Relaxed point defects in LaGaO3 (R-3c)

Each is one defect in a periodic cell, named by the atoms that it adds and removes. Nearby atoms may have rearranged, and its site needn't be the most stable one. Unless it was free, the lattice is the bulk crystal's, which may come from another functional.

One O vacancy (Ga12La12O35, charge +2), loosely relaxed in r2SCAN:
59
Lattice="-2.7654 1.5966 -8.9004 -5.5308 -6.3864 -4.4502 -8.2962 4.7898 0" pbc="T T T"
Ga -8.29 -4.779 -13.338
La -11.018 -3.216 -12.289
O -8.01 -3.156 -12.296
O -12.654 -0.437 -12.133
Ga -8.296 -1.612 -11.142
O -6.696 -2.266 -10.095
O -12.334 2.009 -10.08
O -9.552 -2.649 -10.033
La -10.994 0.001 -10.031
O -8.547 -0.037 -10.012
La -5.559 -0.002 -10.038
O -9.527 2.658 -9.989
O -12.367 -1.993 -9.926
Ga -11.093 -3.165 -8.905
Ga -8.289 1.57 -8.904
Ga -5.478 -3.081 -8.823
O -7.058 -3.847 -7.982
O -12.659 0.42 -7.915
O -10.693 -1.611 -7.77
La -8.307 -1.614 -7.774
O -5.157 -1.579 -7.753
O -7.08 0.479 -7.795
O -9.856 1.088 -7.798
O -4.308 1.085 -7.783
La -11.016 3.236 -7.764
O -7.951 3.156 -7.799
O -9.819 5.454 -7.592
Ga -8.247 4.674 -6.754
Ga -11.076 0.003 -6.717
Ga -5.55 0.019 -6.666
O -6.752 -5.291 -5.575
O -8.605 -3.166 -5.609
O -12.282 -1.092 -5.577
O -6.749 -1.071 -5.563
O -11.398 1.625 -5.615
La -2.887 1.629 -5.568
O -5.873 1.655 -5.59
La -5.542 -3.169 -5.504
O -9.536 -0.501 -5.539
O -4.001 -0.476 -5.532
La -8.3 1.576 -5.547
O -9.49 3.825 -5.521
Ga -2.771 -1.57 -4.454
Ga -8.306 -1.578 -4.439
O -4.307 -2.154 -3.36
O -7.933 0.015 -3.358
La -11.071 0.073 -3.434
O -9.806 2.132 -3.375
O -4.299 2.108 -3.362
O -7.096 -2.67 -3.35
O -2.466 -0.06 -3.268
La -5.513 -0.007 -3.335
O -7.047 2.671 -3.293
La -8.317 4.709 -3.233
Ga -8.298 1.561 -2.215
Ga -2.76 1.577 -2.246
La -5.518 3.176 -1.197
O -3.977 0.528 -1.095
O -8.615 3.144 -1.033

One O vacancy (Ga12La12O35, charge +1, atomic moments summing to 0.5 μB), loosely relaxed in r2SCAN:
59
Lattice="-2.7654 1.5966 -8.9004 -5.5308 -6.3864 -4.4502 -8.2962 4.7898 0" pbc="T T T"
Ga -8.301 -4.78 -13.345
O -7.976 -3.182 -12.26
O -12.633 -0.46 -12.192
Ga -8.301 -1.605 -11.139
O -6.727 -2.178 -10.057
O -12.31 2.051 -10.069
O -9.513 -2.687 -10.019
O -12.305 -2.05 -9.97
La -11.023 -0.004 -10.023
O -8.586 -0.01 -10.021
La -5.556 -0.001 -10.014
O -9.52 2.683 -9.996
Ga -11.068 -3.185 -8.899
Ga -5.507 -3.163 -8.886
Ga -8.294 1.595 -8.898
O -7.086 -3.774 -7.892
O -12.632 0.456 -7.854
O -10.694 -1.611 -7.771
La -8.288 -1.609 -7.786
O -5.179 -1.606 -7.791
O -7.09 0.495 -7.787
O -9.854 1.092 -7.802
O -4.323 1.091 -7.787
La -11.041 3.22 -7.789
O -7.97 3.192 -7.77
La -5.522 3.184 -7.796
O -9.846 5.374 -7.701
Ga -11.058 0 -6.7
Ga -5.543 0.005 -6.676
Ga -8.275 4.766 -6.693
O -6.745 -5.295 -5.578
O -8.622 -3.176 -5.59
La -5.533 -3.201 -5.553
O -12.276 -1.095 -5.573
O -6.733 -1.101 -5.567
O -3.987 -0.482 -5.554
O -11.398 1.62 -5.607
La -8.301 1.6 -5.552
O -5.885 1.618 -5.569
La -2.798 1.604 -5.566
O -9.516 -0.495 -5.55
O -9.507 3.777 -5.534
Ga -2.771 -1.584 -4.454
Ga -8.295 -1.586 -4.449
O -4.319 -2.14 -3.368
La -11.06 0.045 -3.398
O -7.931 0.007 -3.351
O -9.82 2.116 -3.368
O -7.097 -2.684 -3.339
La -5.517 -0.007 -3.34
O -2.461 -0.043 -3.288
O -4.313 2.096 -3.345
O -7.06 2.697 -3.302
La -8.317 4.758 -3.296
Ga -8.29 1.581 -2.228
Ga -2.768 1.584 -2.232
O -3.972 0.527 -1.084
O -8.638 3.172 -1.08
La -5.522 3.185 -1.135

One La vacancy (Ga12La11O36, charge -3), loosely relaxed in r2SCAN:
59
Lattice="-2.7654 1.5966 -8.9004 -5.5308 -6.3864 -4.4502 -8.2962 4.7898 0" pbc="T T T"
Ga -8.295 -4.789 -13.305
O -7.97 -3.105 -12.375
O -12.606 -0.513 -12.264
La -11.018 -3.203 -12.209
Ga -8.301 -1.651 -11.116
O -9.594 -2.511 -9.999
O -12.283 -2.123 -10.016
O -6.732 -2.087 -10.017
O -13.961 0.013 -10.035
La -11.082 -0.04 -10.017
O -8.637 0.038 -10.046
La -5.52 0.011 -10.018
O -12.235 2.118 -9.984
O -9.484 2.723 -10.018
Ga -5.571 -3.227 -8.916
Ga -8.296 1.601 -8.903
O -4.399 1.035 -7.921
O -9.773 5.231 -7.922
La -8.289 -1.669 -7.843
La -13.851 -1.57 -7.821
O -10.731 -1.595 -7.77
O -5.206 -1.595 -7.829
O -12.607 0.515 -7.764
O -7.127 0.464 -7.78
O -9.878 1.129 -7.801
O -7.925 3.166 -7.751
O -6.996 -3.666 -7.658
La -11.097 3.243 -7.744
Ga -8.291 -4.791 -6.729
Ga -11.059 0.001 -6.669
Ga -5.495 0.012 -6.671
Ga -8.343 4.809 -6.658
O -6.737 -5.289 -5.566
La -11.049 -3.175 -5.566
O -8.628 -3.19 -5.567
La -5.516 -3.168 -5.566
O -12.272 -1.086 -5.568
O -6.767 -1.083 -5.581
O -4.078 -0.688 -5.568
O -9.502 -0.5 -5.568
O -11.379 1.577 -5.55
La -8.3 1.585 -5.568
O -5.904 1.589 -5.581
O -9.494 3.661 -5.555
Ga -8.293 -1.597 -4.464
Ga -2.767 -1.562 -4.46
Ga -5.485 3.159 -4.476
O -7.075 -2.679 -3.369
La -5.467 -0.01 -3.384
O -9.857 2.039 -3.353
O -7.118 2.698 -3.383
O -4.305 -2.114 -3.302
La -11.125 -0.031 -3.289
O -7.908 -0.012 -3.329
O -2.427 -0.1 -3.213
O -4.407 2.133 -3.211
Ga -8.287 1.596 -2.23
O -8.626 3.218 -1.156
O -3.956 0.519 -1.08

One La vacancy (Ga12La11O36, charge -2, atomic moments summing to 0.9 μB), loosely relaxed in r2SCAN:
59
Lattice="-2.7654 1.5966 -8.9004 -5.5308 -6.3864 -4.4502 -8.2962 4.7898 0" pbc="T T T"
O -7.977 -3.112 -12.357
O -12.601 -0.528 -12.271
La -11.024 -3.197 -12.208
Ga -8.304 -1.645 -11.12
O -8.631 0.045 -10.064
O -9.594 -2.497 -9.984
O -12.287 -2.128 -10.015
O -6.721 -2.066 -10.012
O -13.956 0.019 -10.048
La -11.08 -0.042 -10.017
La -5.515 0.024 -10.019
O -12.235 2.126 -9.97
O -9.485 2.725 -10.015
Ga -5.565 -3.228 -8.91
Ga -8.293 1.597 -8.901
Ga -2.765 1.592 -8.843
La -8.307 -1.682 -7.858
O -4.402 1.028 -7.916
O -9.767 5.233 -7.927
La -13.842 -1.568 -7.824
O -10.746 -1.601 -7.759
O -5.183 -1.607 -7.775
O -7.135 0.45 -7.783
O -12.61 0.505 -7.768
O -9.877 1.109 -7.813
La -11.068 3.219 -7.801
O -6.998 -3.675 -7.673
O -7.935 3.154 -7.742
Ga -11.058 0.008 -6.672
Ga -5.538 0.028 -6.698
Ga -8.346 4.805 -6.663
O -6.752 -5.316 -5.568
La -11.042 -3.164 -5.568
O -8.605 -3.172 -5.584
La -5.554 -3.234 -5.566
O -4.033 -0.614 -5.573
O -9.496 -0.486 -5.564
O -11.405 1.633 -5.591
La -8.295 1.59 -5.567
O -5.892 1.592 -5.586
O -12.267 -1.056 -5.548
O -6.706 -1.079 -5.541
O -9.496 3.67 -5.549
Ga -8.286 -1.593 -4.461
Ga -5.487 3.155 -4.47
Ga -11.028 3.198 -4.436
O -7.08 -2.689 -3.367
O -4.323 -2.103 -3.352
O -9.865 2.026 -3.351
O -7.123 2.684 -3.392
La -11.126 -0.055 -3.275
O -7.924 -0.02 -3.315
La -5.502 0.001 -3.334
O -2.436 -0.104 -3.223
O -4.41 2.138 -3.207
Ga -2.767 1.594 -2.292
Ga -8.291 1.596 -2.232
O -8.618 3.217 -1.155
O -3.962 0.528 -1.081

One Ga vacancy (Ga11La12O36, charge -3), loosely relaxed in r2SCAN:
59
Lattice="-2.7654 1.5966 -8.9004 -5.5308 -6.3864 -4.4502 -8.2962 4.7898 0" pbc="T T T"
O -12.617 -0.456 -12.267
O -7.996 -3.105 -12.164
Ga -13.778 -1.618 -11.099
Ga -8.284 -1.56 -11.095
La -8.267 -4.794 -10.266
O -14.165 0.079 -10.102
O -9.497 -2.715 -9.988
O -12.239 -2.074 -10.022
O -6.718 -2.007 -9.961
La -11.105 0.006 -10.014
O -8.693 0.014 -10.021
O -12.253 2.094 -9.979
O -9.469 2.71 -10.017
La -5.396 0.045 -9.949
Ga -11.062 -3.192 -8.9
Ga -5.543 -3.2 -8.905
Ga -8.296 1.604 -8.884
O -7.134 -3.732 -7.873
La -5.387 3.095 -7.874
La -11.091 3.339 -7.86
O -10.69 -1.578 -7.818
La -8.305 -1.646 -7.786
O -12.661 0.465 -7.8
O -4.421 0.961 -7.766
O -9.908 1.17 -7.834
O -9.72 5.227 -7.764
O -5.205 -1.66 -7.74
O -7.17 0.44 -7.741
O -7.863 3.133 -7.726
Ga -11.024 0.05 -6.713
Ga -5.568 -0.047 -6.638
O -6.872 -5.223 -5.587
O -8.729 -3.13 -5.625
O -12.171 -0.96 -5.585
O -9.423 -0.438 -5.609
La -8.289 1.648 -5.564
O -11.389 1.661 -5.609
La -5.503 -3.335 -5.489
La -11.205 -3.094 -5.477
O -6.685 -1.166 -5.516
O -3.932 -0.462 -5.55
O -5.902 1.581 -5.533
O -9.46 3.733 -5.479
Ga -8.297 -1.601 -4.466
Ga -11.05 3.202 -4.445
O -4.339 -2.091 -3.37
La -11.195 -0.043 -3.401
O -9.874 2.009 -3.389
O -7.096 2.717 -3.363
O -7.123 -2.708 -3.333
O -7.9 -0.011 -3.329
La -5.488 -0.002 -3.337
O -4.354 2.076 -3.329
O -2.427 -0.077 -3.248
La -8.325 4.797 -3.085
Ga -8.308 1.563 -2.255
Ga -2.815 1.62 -2.251
O -8.596 3.108 -1.186
O -3.976 0.457 -1.084

One Ga vacancy (Ga11La12O36, charge -2, atomic moments summing to 0.9 μB), relaxed in r2SCAN:
59
Lattice="-2.7654 1.5966 -8.9004 -5.5308 -6.3864 -4.4502 -8.2962 4.7898 0" pbc="T T T"
O -12.611 -0.458 -12.268
O -7.991 -3.117 -12.159
Ga -13.766 -1.606 -11.1
Ga -8.289 -1.564 -11.088
La -8.269 -4.79 -10.234
O -14.158 0.083 -10.101
O -9.497 -2.717 -9.985
O -12.239 -2.073 -10.02
O -6.727 -2.018 -9.953
La -11.092 0.006 -10.02
O -8.685 0.016 -10.022
La -5.416 0.039 -9.952
O -12.254 2.111 -9.97
O -9.475 2.721 -10.021
Ga -11.062 -3.192 -8.9
Ga -5.545 -3.199 -8.901
Ga -8.303 1.607 -8.889
La -5.404 3.1 -7.853
La -11.09 3.346 -7.861
O -7.119 -3.744 -7.845
O -10.694 -1.581 -7.811
La -8.294 -1.648 -7.783
O -12.656 0.475 -7.79
O -4.404 0.952 -7.767
O -9.909 1.174 -7.836
O -9.709 5.244 -7.783
O -5.204 -1.647 -7.745
O -7.171 0.455 -7.736
O -7.881 3.15 -7.739
Ga -11.014 0.047 -6.717
Ga -5.579 -0.045 -6.633
O -6.884 -5.243 -5.567
O -8.711 -3.148 -5.612
O -12.189 -0.95 -5.584
O -9.422 -0.453 -5.614
O -3.936 -0.472 -5.561
O -11.39 1.649 -5.604
La -8.299 1.65 -5.567
La -5.506 -3.345 -5.489
La -11.188 -3.097 -5.497
O -6.683 -1.171 -5.514
O -5.898 1.583 -5.54
O -9.475 3.746 -5.507
Ga -8.29 -1.604 -4.46
Ga -11.048 3.201 -4.449
O -4.338 -2.107 -3.38
La -11.176 -0.037 -3.398
O -9.866 2.021 -3.397
O -7.095 2.719 -3.366
O -7.117 -2.718 -3.329
O -7.909 -0.014 -3.327
La -5.502 -0.003 -3.33
O -4.354 2.076 -3.329
O -2.434 -0.08 -3.25
La -8.323 4.792 -3.117
Ga -8.303 1.566 -2.262
Ga -2.827 1.608 -2.251
O -8.601 3.12 -1.192
O -3.981 0.46 -1.083

One interstitial O atom (Ga12La12O37, charge -2), loosely relaxed in r2SCAN:
61
Lattice="-2.7654 1.5966 -8.9004 -5.5308 -6.3864 -4.4502 -8.2962 4.7898 0" pbc="T T T"
O -12.713 -0.706 -12.468
O -8.103 -3.291 -12.085
Ga -8.273 -1.59 -11.123
O -12.488 1.308 -10.541
O -8.45 0.137 -10.153
La -8.356 -4.718 -9.978
O -12.252 -2.058 -10.045
O -6.706 -2.059 -10.022
O -14.386 -0.136 -10.007
La -10.914 -0.079 -9.982
La -5.503 0.103 -10.033
O -9.566 2.726 -9.982
O -9.462 -2.485 -9.831
O -12.307 3.272 -9.373
Ga -13.671 1.684 -9.021
Ga -11.083 -3.169 -8.886
Ga -8.307 1.628 -8.876
O -7.153 -3.823 -7.924
La -13.846 -1.529 -7.883
O -12.589 0.547 -7.852
O -9.856 0.963 -7.892
O -4.38 0.979 -7.937
O -9.88 5.261 -7.873
La -8.218 -1.632 -7.763
O -7.098 0.508 -7.774
La -5.588 3.193 -7.802
O -10.811 -1.657 -7.659
O -8.074 3.095 -7.621
La -11.016 3.178 -7.594
O -5.533 -1.77 -7.475
Ga -8.313 -4.732 -6.678
Ga -11.059 0.026 -6.675
Ga -5.532 -0.004 -6.673
Ga -8.328 4.797 -6.682
O -8.556 -3.014 -5.732
O -5.728 1.725 -5.72
La -5.579 -3.151 -5.566
O -3.947 -0.463 -5.559
O -11.378 1.663 -5.631
O -6.816 -5.179 -5.488
O -12.264 -0.892 -5.466
O -9.502 -0.431 -5.538
La -8.231 1.595 -5.475
O -6.716 -0.905 -5.37
O -9.48 3.681 -5.433
Ga -8.33 -1.56 -4.42
Ga -2.775 -1.613 -4.408
O -4.407 -2.207 -3.491
O -7.117 2.584 -3.496
La -11.133 -0.07 -3.376
O -7.142 -2.716 -3.302
O -7.924 0.023 -3.311
La -5.572 0.011 -3.314
O -9.925 2.044 -3.283
O -4.364 2.092 -3.339
O -2.544 -0.071 -3.206
Ga -8.445 1.56 -2.095
O -8.418 3.567 -1.495
La -5.621 3.232 -1.17
O -3.999 0.76 -0.961
Ga -0.034 0.017 -0.043

One interstitial O atom (Ga12La12O37, charge -1, atomic moments summing to 0.9 μB), loosely relaxed in r2SCAN:
61
Lattice="-2.7654 1.5966 -8.9004 -5.5308 -6.3864 -4.4502 -8.2962 4.7898 0" pbc="T T T"
O -12.722 -0.573 -12.364
O -8.126 -3.291 -12.064
Ga -8.293 -1.578 -11.102
O -12.748 1.331 -10.351
O -8.502 0.142 -10.153
O -9.379 2.775 -10.095
O -12.259 -2.037 -10.033
O -6.751 -2.042 -9.981
La -10.957 -0.036 -9.994
La -5.454 0.01 -10.033
O -14.453 -0.202 -9.909
O -9.483 -2.475 -9.822
O -12.069 3.055 -9.626
Ga -11.071 -3.161 -8.899
Ga -5.621 -3.231 -8.883
Ga -8.283 1.647 -8.908
O -4.359 0.915 -7.977
O -7.195 -3.752 -7.864
La -13.856 -1.574 -7.886
O -9.888 1.013 -7.918
O -12.66 0.508 -7.782
La -5.542 3.182 -7.815
O -9.885 5.261 -7.843
La -8.304 -1.586 -7.75
O -7.134 0.499 -7.749
O -8.009 3.139 -7.681
O -10.834 -1.657 -7.642
O -5.385 -1.735 -7.57
La -11.062 3.205 -7.612
Ga -8.319 -4.761 -6.656
Ga -11.09 0.039 -6.682
Ga -5.547 -0.002 -6.689
Ga -8.341 4.804 -6.672
O -5.71 1.735 -5.752
O -8.6 -3.051 -5.665
La -5.566 -3.131 -5.551
O -3.977 -0.48 -5.554
O -9.494 -0.428 -5.566
La -8.237 1.596 -5.579
O -11.387 1.672 -5.64
O -6.771 -5.169 -5.503
La -11.089 -3.098 -5.545
La -2.889 1.655 -5.537
O -9.491 3.634 -5.514
O -12.233 -0.886 -5.41
O -6.726 -0.91 -5.382
Ga -5.539 -6.356 -4.483
Ga -2.76 -1.603 -4.424
Ga -8.337 -1.548 -4.406
O -7.132 2.572 -3.578
O -4.372 -2.222 -3.459
La -11.153 0.038 -3.405
O -7.136 -2.697 -3.307
La -5.544 -0.002 -3.309
O -9.883 2.076 -3.314
O -4.367 2.082 -3.329
O -2.515 -0.068 -3.229
O -7.982 -0.041 -3.188
Ga -8.23 1.687 -2.252
O -8.408 3.555 -1.463
O -3.893 0.627 -0.96

One interstitial La atom (Ga12La13O36, charge +3), loosely relaxed in r2SCAN:
61
Lattice="-2.7654 1.5966 -8.9004 -5.5308 -6.3864 -4.4502 -8.2962 4.7898 0" pbc="T T T"
Ga -16.498 0.037 -13.279
O -12.691 -0.578 -12.397
O -8.119 -3.472 -11.875
Ga -13.758 -1.57 -11.185
Ga -8.387 -1.716 -11.133
O -8.524 0.162 -10.386
O -12.185 -2.074 -10.097
La -11.073 0.017 -10.092
O -14.083 0.099 -10.12
O -9.525 2.692 -10.104
O -6.7 -1.942 -9.961
La -8.28 -4.79 -9.908
O -12.276 2.34 -9.871
O -9.455 -2.535 -9.776
La -5.159 -0.189 -9.359
Ga -8.205 1.541 -9.025
Ga -11.048 -3.179 -8.932
Ga -13.824 1.576 -8.899
O -9.755 0.801 -8.075
La -10.81 3.06 -7.968
O -12.549 0.467 -7.881
O -7.036 -3.569 -7.772
La -13.694 -1.614 -7.839
La -8.359 -1.59 -7.78
O -7.01 0.428 -7.777
O -8.02 3.06 -7.804
La -5.49 3.142 -7.806
O -9.777 5.202 -7.843
O -10.946 -1.798 -7.617
O -5.064 -1.672 -7.556
O -4.166 0.874 -7.618
Ga -11.03 -0.078 -6.744
Ga -8.172 -4.682 -6.63
Ga -5.434 -0.079 -6.478
La -8.247 1.514 -5.876
O -11.102 1.655 -5.95
La -5.469 -3.24 -5.678
O -9.447 -0.556 -5.723
O -8.622 -3.16 -5.632
O -5.775 1.646 -5.649
O -9.27 3.754 -5.551
La -11.072 -3.138 -5.52
O -6.709 -5.26 -5.41
O -6.769 -0.973 -5.414
O -12.23 -0.828 -5.38
O -3.962 -0.588 -5.192
Ga -10.764 3.039 -4.872
Ga -8.375 -1.652 -4.487
O -4.416 -2.851 -3.697
O -7.258 2.493 -3.595
La -6.202 0.398 -3.488
O -2.137 0.307 -3.424
O -7.222 -2.702 -3.262
La -11.143 0.014 -3.279
O -8.445 0.04 -3.293
O -4.376 1.959 -3.286
O -10.135 2.365 -3.206
La -3.82 -0.959 -2.78
Ga -8.497 1.731 -2.277
O -8.409 3.322 -1.207
O -3.752 0.491 -0.956

One interstitial La atom (Ga12La13O36, charge +4, atomic moments summing to 0.9 μB), loosely relaxed in r2SCAN:
61
Lattice="-2.7654 1.5966 -8.9004 -5.5308 -6.3864 -4.4502 -8.2962 4.7898 0" pbc="T T T"
O -12.677 -0.591 -12.416
O -8.116 -3.404 -11.95
Ga -13.743 -1.561 -11.202
Ga -8.469 -1.686 -11.028
O -8.56 0.159 -10.364
O -12.17 -2.061 -10.109
O -14.082 0.119 -10.138
La -11.108 0.052 -10.083
O -9.529 2.697 -10.095
O -6.721 -1.886 -9.943
O -12.283 2.364 -9.874
O -9.427 -2.624 -9.749
La -5.138 -0.151 -9.334
Ga -8.204 1.544 -9.023
Ga -11.063 -3.164 -8.93
Ga -5.543 -3.182 -8.934
O -9.746 0.833 -8.047
La -10.799 3.081 -7.979
O -12.554 0.506 -7.885
O -7.037 -3.608 -7.796
La -13.694 -1.594 -7.847
O -6.998 0.449 -7.764
O -8.005 3.076 -7.83
La -5.511 3.166 -7.814
O -9.771 5.241 -7.848
La -8.353 -1.597 -7.744
O -10.933 -1.757 -7.645
O -5.058 -1.63 -7.554
O -4.118 0.939 -7.572
Ga -11.022 -0.05 -6.749
Ga -8.203 -4.727 -6.646
Ga -5.438 -0.067 -6.456
La -8.233 1.511 -5.853
O -11.124 1.673 -5.918
La -5.488 -3.24 -5.743
O -9.457 -0.558 -5.699
O -8.588 -3.189 -5.617
La -11.057 -3.128 -5.556
O -5.776 1.638 -5.623
O -9.235 3.773 -5.57
O -6.715 -5.298 -5.444
O -6.767 -0.98 -5.402
O -12.227 -0.823 -5.408
La -2.736 1.564 -5.434
O -4.008 -0.648 -5.131
Ga -10.716 3.091 -4.895
Ga -8.345 -1.655 -4.477
Ga -13.711 -1.572 -4.436
O -4.513 -3.071 -3.635
O -7.253 2.512 -3.591
O -2.177 0.256 -3.446
La -6.161 0.42 -3.447
La -11.058 -0.023 -3.318
O -8.423 0.044 -3.289
O -4.372 1.995 -3.278
O -7.244 -2.703 -3.216
O -10.156 2.342 -3.235
La -3.842 -1.117 -2.77
Ga -8.491 1.735 -2.287
O -8.413 3.323 -1.223
O -3.776 0.431 -1.027

One interstitial Ga atom (Ga13La12O36, charge +3), loosely relaxed in r2SCAN:
61
Lattice="-2.7654 1.5966 -8.9004 -5.5308 -6.3864 -4.4502 -8.2962 4.7898 0" pbc="T T T"
Ga -8.303 -4.744 -13.299
O -12.652 -0.667 -12.306
O -8.024 -3.24 -12.025
Ga -8.269 -1.526 -11.166
O -8.564 0.152 -10.276
O -6.519 -1.912 -10.178
La -10.958 -0.061 -10.155
O -14.202 0.008 -10.117
La -8.32 -4.662 -9.999
O -12.287 -2.08 -10.01
O -9.54 2.68 -9.961
O -12.168 2.086 -9.88
O -9.527 -2.406 -9.834
Ga -13.58 1.287 -8.984
Ga -8.295 1.506 -8.955
Ga -6.549 -1.521 -8.409
O -7.068 0.176 -7.957
O -4.383 1.073 -7.955
O -7.031 -3.298 -7.938
O -9.888 0.739 -7.932
La -10.913 3.092 -7.796
La -5.587 3.216 -7.837
O -9.86 5.213 -7.795
O -12.737 0.384 -7.657
O -8.077 2.944 -7.652
O -4.961 -1.612 -7.583
O -11.202 -1.789 -7.518
La -9.001 -1.646 -7.515
Ga -8.332 -4.707 -6.659
Ga -8.314 4.741 -6.658
Ga -11.21 0.047 -6.584
Ga -5.404 0.081 -6.608
O -5.84 1.73 -5.789
O -11.319 1.741 -5.715
O -6.764 -5.215 -5.595
O -8.672 -3.117 -5.638
La -5.53 -3.15 -5.518
O -6.723 -0.964 -5.519
O -9.609 -0.5 -5.493
O -3.932 -0.316 -5.479
La -8.321 1.564 -5.531
O -9.447 3.722 -5.462
O -12.267 -0.891 -5.279
Ga -2.768 -1.537 -4.505
Ga -5.612 3.149 -4.505
Ga -8.295 -1.61 -4.449
O -4.339 -2.114 -3.51
O -7.113 2.393 -3.527
O -7.082 -2.73 -3.403
La -5.555 0.04 -3.368
O -4.275 2.174 -3.408
La -8.228 4.627 -3.391
La -11.052 -0.012 -3.332
O -2.398 0.116 -3.32
O -9.86 2.135 -3.308
O -8.062 -0.123 -3.238
Ga -8.299 1.547 -2.224
La -2.553 -1.295 -1.365
O -8.447 3.3 -1.26
O -3.976 0.629 -1.038
La -5.673 3.187 -0.957

One interstitial Ga atom (Ga13La12O36, charge +1), loosely relaxed in r2SCAN:
61
Lattice="-2.7654 1.5966 -8.9004 -5.5308 -6.3864 -4.4502 -8.2962 4.7898 0" pbc="T T T"
Ga -8.269 -4.745 -13.312
O -7.992 -3.17 -12.195
O -12.619 -0.492 -12.184
Ga -8.271 -1.573 -11.133
O -12.252 -2.246 -10.173
O -6.49 -2.076 -10.235
O -8.572 0.096 -10.16
La -8.309 -4.731 -10.021
La -10.984 -0.081 -10.044
O -12.168 2.016 -9.978
O -9.509 2.617 -10.044
O -9.491 -2.595 -9.898
O -14.152 -0.079 -9.93
Ga -13.75 1.519 -8.953
Ga -8.279 1.552 -8.923
Ga -6.998 -1.174 -8.557
O -11.199 -1.515 -7.876
O -5.169 -1.474 -7.949
O -8.084 3.232 -7.902
O -7.136 -3.622 -7.818
La -13.742 -1.609 -7.847
O -9.842 0.97 -7.804
O -4.278 1.121 -7.831
La -11.02 3.157 -7.778
La -5.582 3.153 -7.822
O -6.926 0.824 -7.725
O -9.864 5.32 -7.723
O -12.721 0.626 -7.641
La -9.021 -1.934 -7.278
Ga -8.264 -4.793 -6.695
Ga -5.445 0.039 -6.653
Ga -8.301 4.771 -6.666
Ga -11.172 0.074 -6.634
O -6.705 -5.387 -5.666
O -3.888 -0.528 -5.68
La -5.577 -3.179 -5.553
O -6.76 -1.079 -5.603
La -8.236 1.54 -5.581
O -11.393 1.626 -5.564
O -9.451 3.628 -5.562
O -12.255 -1.044 -5.455
O -9.602 -0.509 -5.464
O -5.715 1.532 -5.488
O -8.614 -3.302 -5.375
Ga -5.608 3.149 -4.502
Ga -11.047 3.197 -4.508
Ga -8.277 -1.612 -4.355
O -4.334 -2.078 -3.433
La -11.055 0.014 -3.372
O -7.952 -0.007 -3.374
O -2.439 0.053 -3.438
O -7.14 2.598 -3.438
O -7.077 -2.693 -3.297
La -5.501 0.019 -3.319
O -9.849 2.153 -3.285
O -4.384 2.222 -3.212
Ga -8.279 1.534 -2.248
La -2.484 -1.388 -1.368
O -3.941 0.505 -1.174
O -8.439 3.181 -1.125
La -5.693 3.116 -0.953

One interstitial Ga atom (Ga13La12O36, charge +2, atomic moments summing to 0.9 μB), loosely relaxed in r2SCAN:
61
Lattice="-2.7654 1.5966 -8.9004 -5.5308 -6.3864 -4.4502 -8.2962 4.7898 0" pbc="T T T"
Ga -8.269 -4.74 -13.308
O -12.626 -0.554 -12.221
O -7.963 -3.192 -12.134
Ga -8.267 -1.555 -11.146
O -6.496 -1.999 -10.19
O -12.272 -2.169 -10.104
La -10.973 -0.079 -10.056
O -8.569 0.069 -10.143
La -8.309 -4.701 -10.015
O -14.184 -0.049 -9.991
O -12.173 2.016 -9.962
O -9.532 2.636 -9.988
O -9.517 -2.545 -9.906
Ga -13.691 1.445 -8.961
Ga -8.279 1.531 -8.931
Ga -6.837 -1.317 -8.504
O -7.117 -3.484 -7.857
O -6.927 0.507 -7.916
O -4.293 1.132 -7.852
O -11.209 -1.594 -7.781
O -5.114 -1.549 -7.836
O -9.842 0.901 -7.81
La -10.987 3.133 -7.774
O -8.031 3.103 -7.795
La -5.57 3.195 -7.828
O -9.851 5.259 -7.76
O -12.728 0.542 -7.647
La -9.029 -1.839 -7.335
Ga -8.27 -4.742 -6.701
Ga -8.303 4.757 -6.662
Ga -11.191 0.068 -6.613
Ga -5.425 0.063 -6.644
O -6.723 -5.317 -5.638
La -5.57 -3.151 -5.556
O -6.768 -1.04 -5.607
O -3.912 -0.449 -5.61
La -8.288 1.556 -5.555
O -5.82 1.616 -5.632
O -11.394 1.669 -5.608
O -8.643 -3.242 -5.456
O -9.611 -0.503 -5.456
O -9.465 3.654 -5.539
O -12.248 -1.02 -5.403
Ga -5.615 3.146 -4.514
Ga -11.059 3.22 -4.501
Ga -8.283 -1.606 -4.38
O -4.336 -2.057 -3.436
La -11.036 -0.006 -3.353
O -2.417 0.087 -3.406
O -7.12 2.528 -3.445
La -8.21 4.721 -3.396
O -7.068 -2.707 -3.347
O -7.969 -0.048 -3.317
La -5.523 0.04 -3.32
O -9.849 2.142 -3.305
O -4.345 2.225 -3.293
Ga -8.294 1.537 -2.231
La -2.514 -1.326 -1.367
O -3.974 0.563 -1.166
O -8.455 3.223 -1.168
La -5.687 3.121 -0.948
